Relaxed structures from a DFT study of C on Si's site near the interface of SiO2 on 4H-SiC(1-100)

They can include metastable forms and reference structures, such as a clean host or a free molecule. Learned potentials proposed many of the starting structures, and made any amorphous part.

A periodic cell (C161H8O138Si223, charge -2), relaxed in HSE06:
530
Lattice="12.3112 10.0772 0 -12.3112 10.0772 0 -0.1149 0.7693 25.09" pbc="T T T"
Si -4.678 5.17 0.199
Si 4.532 5.283 0.189
C -4.538 7.075 0.206
C 7.769 7.073 0.214
C -7.695 7.199 0.167
C 4.615 7.196 0.166
H -9.267 10.035 0.19
H 3.053 10.029 0.175
Si -4.683 15.245 0.206
Si 4.537 15.363 0.187
Si 1.484 5.298 0.333
C 1.499 7.187 0.253
Si 1.488 15.377 0.329
C 1.498 17.267 0.255
Si -1.556 5.149 0.373
C -1.562 7.04 0.378
Si -1.556 15.227 0.373
C -1.563 17.119 0.385
Si 3.032 2.79 1.137
C -3.153 4.545 1.143
Si -9.245 7.768 1.147
Si -6.135 7.776 1.068
Si 3.065 7.767 1.145
Si 6.171 7.774 1.07
Si -6.211 12.772 1.15
Si 6.106 12.772 1.149
Si 3.036 12.867 1.127
C -3.155 14.622 1.141
C -6.235 14.658 1.063
C 6.084 14.659 1.06
Si -3.119 2.7 1.244
Si -0.01 2.654 1.178
C -0.005 4.54 1.19
C 3.04 4.682 1.196
Si -3.09 7.761 1.212
Si -0.024 7.765 1.197
Si 9.219 7.76 1.216
C -9.26 9.636 1.213
C -0.069 9.643 1.199
C 3.054 9.635 1.2
C -6.137 9.659 1.172
C -3.114 9.657 1.187
C 6.177 9.658 1.173
C 9.199 9.656 1.2
Si -0.009 12.728 1.164
Si -3.121 12.776 1.235
C -0.002 14.617 1.183
C 3.044 14.761 1.191
Si -0.024 17.842 1.201
C -0.07 19.72 1.214
C 1.535 2.092 2.042
Si -7.71 10.285 2.038
Si 1.51 10.275 2.045
Si 4.6 10.284 2.033
C -7.756 12.184 2.013
C 1.539 12.169 2.025
C 4.561 12.184 2.002
C -1.562 2.085 2.085
Si -10.803 10.277 2.059
Si -4.639 10.271 2.102
Si -1.583 10.267 2.102
Si 7.67 10.272 2.108
Si 10.729 10.268 2.115
C -4.675 12.168 2.069
C -1.563 12.162 2.068
C 7.64 12.168 2.078
Si -6.191 5.224 2.885
Si -3.124 5.218 2.93
Si 6.111 5.223 2.887
C -6.152 7.122 2.861
C -0.02 7.106 2.95
C 3.058 7.143 2.926
C 6.151 7.122 2.863
Si -3.129 15.293 2.927
C 3.063 17.221 2.928
Si -0.023 5.207 2.963
Si 3.049 5.257 2.962
C -3.097 7.112 2.956
Si -0.022 15.282 2.958
Si 3.054 15.333 2.957
C -3.102 17.19 2.961
C -0.02 17.184 2.953
Si -1.565 2.71 3.847
Si 1.518 2.713 3.827
C -4.66 4.6 3.809
C -1.579 4.595 3.824
C 1.516 4.601 3.85
C 4.587 4.606 3.813
Si -4.637 7.743 3.826
Si -1.557 7.74 3.849
Si 7.663 7.741 3.824
Si -7.697 7.759 3.794
Si 1.517 7.755 3.836
Si 4.603 7.76 3.798
C -10.804 9.641 3.831
C -7.707 9.647 3.813
C -4.635 9.629 3.849
C -1.573 9.626 3.844
C 1.508 9.641 3.81
C 4.599 9.647 3.805
Si -7.736 12.793 3.808
Si -4.657 12.787 3.829
Si -1.565 12.783 3.832
Si 1.52 12.786 3.812
Si 4.578 12.791 3.796
Si 7.656 12.789 3.84
C -4.667 14.677 3.803
C -1.58 14.674 3.814
C 1.52 14.679 3.839
C 4.595 14.684 3.805
Si -1.561 17.814 3.847
Si 1.52 17.83 3.834
C 7.67 9.629 3.857
C 10.74 9.626 3.864
Si -0.026 0.189 4.731
C -0.025 2.086 4.715
Si -9.255 10.267 4.709
Si -6.174 10.268 4.718
Si -3.096 10.263 4.745
Si -0.026 10.26 4.712
Si 3.047 10.265 4.707
Si 6.121 10.268 4.718
Si 9.205 10.264 4.745
C -9.263 12.163 4.704
C -6.195 12.163 4.69
C -3.112 12.163 4.697
C -0.024 12.162 4.689
C 3.054 12.164 4.68
C 6.116 12.163 4.69
C 9.204 12.162 4.723
Si -4.643 5.237 5.596
Si -1.572 5.234 5.606
Si 1.507 5.235 5.627
Si 4.584 5.237 5.594
C -7.702 7.131 5.575
C -4.629 7.126 5.598
C -1.562 7.117 5.611
C 1.513 7.122 5.609
C 4.588 7.131 5.582
C 7.66 7.125 5.593
Si -4.657 15.311 5.589
Si -1.575 15.307 5.595
Si 1.511 15.308 5.615
Si 4.597 15.312 5.585
C -1.566 17.199 5.611
C 1.517 17.204 5.609
C -0.028 9.616 6.445
Si -3.102 2.714 6.499
Si -0.034 2.713 6.49
C -3.102 4.603 6.489
C -0.042 4.6 6.502
C 3.051 4.604 6.503
Si -9.245 7.744 6.485
Si -6.163 7.753 6.479
Si -3.084 7.773 6.504
Si -0.03 7.752 6.504
Si 3.041 7.77 6.497
Si 6.121 7.753 6.481
C -9.257 9.633 6.481
C -6.164 9.639 6.486
C 3.025 9.648 6.471
C 6.12 9.639 6.486
C 9.209 9.634 6.507
C -3.069 9.651 6.499
Si -9.266 12.79 6.478
Si -6.182 12.785 6.461
Si -3.104 12.788 6.471
Si -0.033 12.791 6.466
Si 3.048 12.787 6.451
Si 6.123 12.785 6.461
C -6.194 14.674 6.464
C -3.113 14.681 6.467
C -0.041 14.684 6.479
C 3.062 14.682 6.481
C 6.127 14.674 6.463
Si -3.109 17.822 6.492
Si -0.029 17.82 6.504
C -0.029 19.709 6.499
C -7.72 12.157 7.321
C -4.643 12.162 7.341
C -1.573 12.187 7.34
C 1.511 12.176 7.301
C 4.587 12.159 7.314
C 7.663 12.16 7.349
C -1.561 2.088 7.394
C 1.498 2.079 7.354
Si -10.801 10.262 7.376
Si -7.708 10.262 7.354
Si -4.6 10.266 7.371
Si -1.465 10.303 7.431
Si 1.425 10.294 7.401
Si 4.554 10.262 7.353
Si 7.66 10.266 7.372
Si 10.749 10.267 7.397
C -6.151 7.122 8.244
C 6.125 7.122 8.247
Si -6.196 15.306 8.234
Si 6.129 15.307 8.233
Si -0.052 5.24 8.291
Si 3.036 5.247 8.292
Si -3.087 5.254 8.272
C -0.04 7.123 8.29
C -3.067 7.154 8.282
C 3.025 7.15 8.288
Si -3.105 15.298 8.253
Si -0.05 15.295 8.269
Si 3.055 15.292 8.274
C -3.11 17.195 8.261
C -0.039 17.192 8.28
C 3.068 17.191 8.266
Si 1.486 2.698 9.123
C -4.647 4.601 9.09
Si -7.677 7.729 9.138
Si 4.591 7.745 9.148
Si 7.661 7.746 9.146
C -10.805 9.619 9.149
C -7.695 9.614 9.115
C -4.571 9.644 9.146
C 4.537 9.624 9.122
C 7.661 9.632 9.138
Si -7.716 12.785 9.073
Si -4.633 12.778 9.113
Si -1.548 12.767 9.127
Si 1.475 12.751 9.069
Si 4.58 12.774 9.07
Si 7.659 12.789 9.118
C -4.658 14.67 9.085
C 1.487 14.652 9.126
Si 1.515 17.808 9.148
Si -1.561 2.715 9.184
C -1.582 4.604 9.215
C 1.484 4.586 9.151
C 4.599 4.599 9.162
Si -4.608 7.763 9.155
Si -1.533 7.813 9.223
Si 1.457 7.806 9.197
C 10.75 9.628 9.169
C -1.407 9.708 9.188
C 1.35 9.701 9.16
C -1.582 14.67 9.187
C 4.611 14.668 9.155
Si -1.587 17.814 9.175
C -0.026 10.503 9.289
C -0.018 11.968 9.907
C -9.257 12.116 9.897
C -6.196 12.147 9.942
C 3.037 12.123 9.888
C 6.102 12.146 9.945
Si -9.24 10.219 9.996
Si 2.954 10.226 10.021
Si -6.145 10.262 9.98
Si 6.091 10.262 9.98
Si 9.205 10.268 10.036
C -3.1 12.162 10.001
C 9.192 12.152 10.009
C -0.015 2.078 10.092
Si -2.989 10.28 10.064
Si -0.024 20.33 10.076
Si -4.658 5.238 10.838
Si -4.664 15.302 10.832
Si 1.469 5.243 10.919
C -7.641 7.104 10.919
C -4.622 7.134 10.934
C 4.649 7.11 10.931
C 7.671 7.126 10.926
Si 1.476 15.277 10.893
C 1.514 17.179 10.92
Si 4.64 5.22 10.975
Si -1.589 5.268 11.024
C 1.488 7.124 10.96
C -1.588 7.153 11.012
Si -1.592 15.298 10.992
Si 4.646 15.287 10.966
C -1.609 17.204 10.972
Si -9.278 12.768 11.592
Si 3.019 12.752 11.586
C 3.028 4.574 11.73
C -6.164 9.674 11.743
C 6.127 9.674 11.742
Si -6.239 12.746 11.694
Si 6.055 12.743 11.7
C 3.033 14.649 11.72
C -3.191 4.558 11.776
Si 3.082 7.696 11.777
Si -6.127 7.801 11.819
Si 6.161 7.802 11.816
C -9.233 9.551 11.773
C 3.053 9.559 11.8
C 9.216 9.682 11.824
Si -3.089 12.746 11.776
Si -0.015 12.664 11.809
Si 9.206 12.757 11.78
C -6.108 14.621 11.842
C -3.195 14.629 11.766
C 6.206 14.618 11.838
Si -0.041 17.802 11.792
Si 3.11 17.754 11.756
Si -0.014 2.727 11.901
C -0.047 4.605 11.911
Si -3.119 7.832 11.872
Si -0.046 7.8 11.908
C -3.075 9.7 11.854
C -0.046 14.637 11.861
Si -3.143 17.881 11.855
C -0.022 19.673 11.875
C -0.024 9.539 12.229
C 1.614 2.025 12.632
Si -7.712 10.268 12.623
Si 4.569 10.266 12.634
Si 7.636 10.324 12.647
C 1.613 12.093 12.616
C -7.796 12.157 12.566
C -4.707 12.193 12.616
C 4.504 12.16 12.576
C 7.598 12.19 12.617
C -1.578 2.066 12.694
Si -10.738 10.199 12.664
Si 1.539 10.188 12.748
Si -4.647 10.326 12.657
C -1.576 12.145 12.687
Si 10.758 10.275 12.775
Si -1.526 10.27 12.868
O -3.622 4.933 13.13
O -3.618 15.021 13.119
O 3.264 6.903 13.229
O 3.276 16.986 13.21
O -0.137 6.979 13.346
O -0.119 17.098 13.271
Si 2.975 5.315 13.435
O 6.382 7.499 13.446
Si 2.975 15.394 13.419
O -5.931 7.498 13.45
O -3.347 7.566 13.505
Si -5.155 14.518 13.497
Si 7.149 14.513 13.494
O -3.343 17.639 13.491
Si 0.071 5.414 13.61
Si 0.066 15.496 13.557
H -1.637 2.461 13.716
H -1.582 12.615 13.677
O 2.123 2.489 13.917
O 2.084 12.664 13.88
O -4.994 12.91 13.856
O 7.311 12.903 13.857
H -7.682 9.818 14.029
H 4.671 9.822 14.037
Si -8.552 12.838 14.095
Si 3.723 12.85 14.096
O 1.56 5.181 14.188
O -10.574 9.688 14.197
O -4.74 9.726 14.175
O 7.608 9.721 14.166
O 1.548 15.321 14.158
O 3.997 4.383 14.305
Si -4.659 8.104 14.319
Si 7.652 8.096 14.31
O 1.972 9.863 14.31
O 3.984 14.473 14.311
O 10.83 9.83 14.359
O -1.698 9.989 14.511
O -0.921 4.939 14.8
O -5.686 5.108 14.833
O -0.924 15.079 14.77
O -5.668 15.19 14.844
O -8.13 12.147 15.469
O 4.121 12.151 15.476
Si 1.772 19.058 15.64
Si 1.784 9.055 15.675
O 2.8 17.799 15.742
O 2.767 7.749 15.774
O -4.65 7.826 15.918
O 7.655 7.82 15.909
O 0.232 8.616 15.854
Si -1.165 9.446 15.926
O 0.246 18.587 15.939
Si -1.116 19.473 15.877
Si -0.985 14.695 16.335
Si -0.991 4.621 16.374
O 5.059 6.409 16.444
O -1.281 13.108 16.45
Si -6.22 15.237 16.355
Si 6.101 15.213 16.351
O -1.327 3.044 16.512
O -7.228 6.395 16.464
O -2.345 18.73 16.585
O -2.32 8.605 16.669
O -10.017 10.079 16.727
Si -8.316 7.511 16.826
Si 3.977 7.531 16.83
O 11.519 10.653 16.823
O 2.254 10.058 16.877
Si -8.12 12.904 16.895
Si 4.173 12.903 16.901
O 5.468 13.841 16.921
O -6.842 13.86 16.933
O -0.831 10.632 16.969
O -2.214 15.454 17.046
O 2.943 3.832 17.108
O -2.193 5.419 17.083
O -7.679 9.009 17.083
O 4.629 9.023 17.097
O 2.945 13.929 17.131
O 0.424 14.968 17.129
O 0.428 4.882 17.152
O -4.89 5.216 17.231
Si -3.798 8.324 17.238
Si 8.517 8.332 17.217
O -4.919 15.343 17.263
Si -0.614 1.99 17.5
Si -0.617 12.091 17.515
O 0.935 2.387 17.724
Si -8.713 10.137 17.695
O 0.935 12.478 17.738
Si 1.522 3.892 17.846
Si 3.609 10.14 17.757
Si 1.512 13.986 17.847
O -8.122 11.633 17.907
O 4.194 11.644 17.927
Si -3.527 5.5 17.991
O -4.521 9.613 17.975
O 7.801 9.614 17.965
Si -3.525 15.579 17.983
O 3.272 7.111 18.235
O 3.266 17.178 18.22
O -3.672 7.099 18.335
O -3.614 17.191 18.307
O -1.257 2.101 18.968
O -1.272 12.299 18.971
O -3.44 4.34 19.142
O -3.447 14.432 19.147
O -9.117 9.596 19.171
O 3.285 9.599 19.253
O 1.793 4.301 19.385
O 1.766 14.407 19.386
Si -8.971 8.022 19.55
Si -4.292 10.196 19.502
Si 8.018 10.191 19.5
Si 3.365 8.01 19.577
O -2.72 9.801 19.645
O 9.589 9.791 19.651
O -4.427 11.858 19.786
O 7.883 11.851 19.786
O 4.83 7.714 20.178
O -7.497 7.783 20.154
Si -3.766 13.325 20.319
Si 8.546 13.319 20.316
O -0.598 8.187 20.368
O -0.608 18.258 20.367
O 2.096 7.628 20.474
O -5.299 9.314 20.477
O 7.004 9.307 20.464
O 2.088 17.707 20.465
Si -1.037 2.161 20.566
Si -1.041 12.272 20.568
Si -1.631 9.393 20.76
Si -1.642 19.457 20.773
Si 1.2 4.343 20.885
Si 1.196 14.434 20.894
O -2.421 2.794 21.104
O 0.179 3.1 21.051
O 0.405 5.754 21.054
Si 0.628 7.362 21.078
Si -6.207 8.073 21.076
Si 6.115 8.062 21.084
O -0.782 10.747 21.057
O 11.52 10.726 21.097
O -2.43 12.88 21.124
O 0.179 13.192 21.079
O 0.398 15.841 21.076
Si 0.623 17.445 21.082
O -5.391 6.679 21.258
O 6.953 6.686 21.272
O -4.541 14.263 21.437
O 7.777 14.265 21.432
O 2.429 4.154 21.959
O -2.619 8.976 21.96
O 9.674 8.957 21.963
O 2.439 14.247 21.951
Si -4.515 5.65 22.17
Si -4.506 15.718 22.183
O -3.078 6.433 22.351
O -3.064 16.49 22.378
O -6.829 8.357 22.532
O 5.49 8.362 22.536
O 0.643 7.899 22.588
O 0.638 17.998 22.585
Si -2.933 7.891 23.081
O -9.37 8.987 23.142
O 2.943 8.986 23.14
Si -2.935 17.956 23.093
Si 2.739 4.517 23.509
Si 2.749 14.603 23.502
Si -7.832 8.94 23.632
Si 4.481 8.941 23.633
O -4.987 5.47 23.722
Si 1.414 8.799 23.665
O -11.541 10.314 23.711
O 0.763 10.304 23.694
O -4.996 15.543 23.73
Si 1.413 18.883 23.67
O 4.088 5.427 23.767
O -7.336 10.501 23.752
O 4.979 10.502 23.755
O 4.098 15.511 23.763
O 1.456 5.427 23.923
O -4.305 8.238 23.92
O 8.004 8.23 23.927
O 10.498 10.949 23.919
O -4.663 10.984 23.876
O -1.817 10.954 23.907
O 7.657 10.978 23.882
O 1.466 15.514 23.917
H -1.62 5.504 24.051
O -1.661 8.112 24.062
H -1.618 15.586 24.051
O -1.662 18.194 24.069
Si -0.326 1.043 24.593
O 2.858 3.271 24.579
Si -0.328 11.117 24.579
Si -6.134 11.201 24.574
Si 6.183 11.198 24.576
Si -3.24 11.29 24.618
Si 9.076 11.287 24.629
O 2.867 13.354 24.568
O -0.092 2.659 24.788
O -0.089 12.734 24.773
O -6.354 12.807 24.76
O 5.975 12.806 24.759
O -3.231 12.91 24.822
O 9.087 12.907 24.834
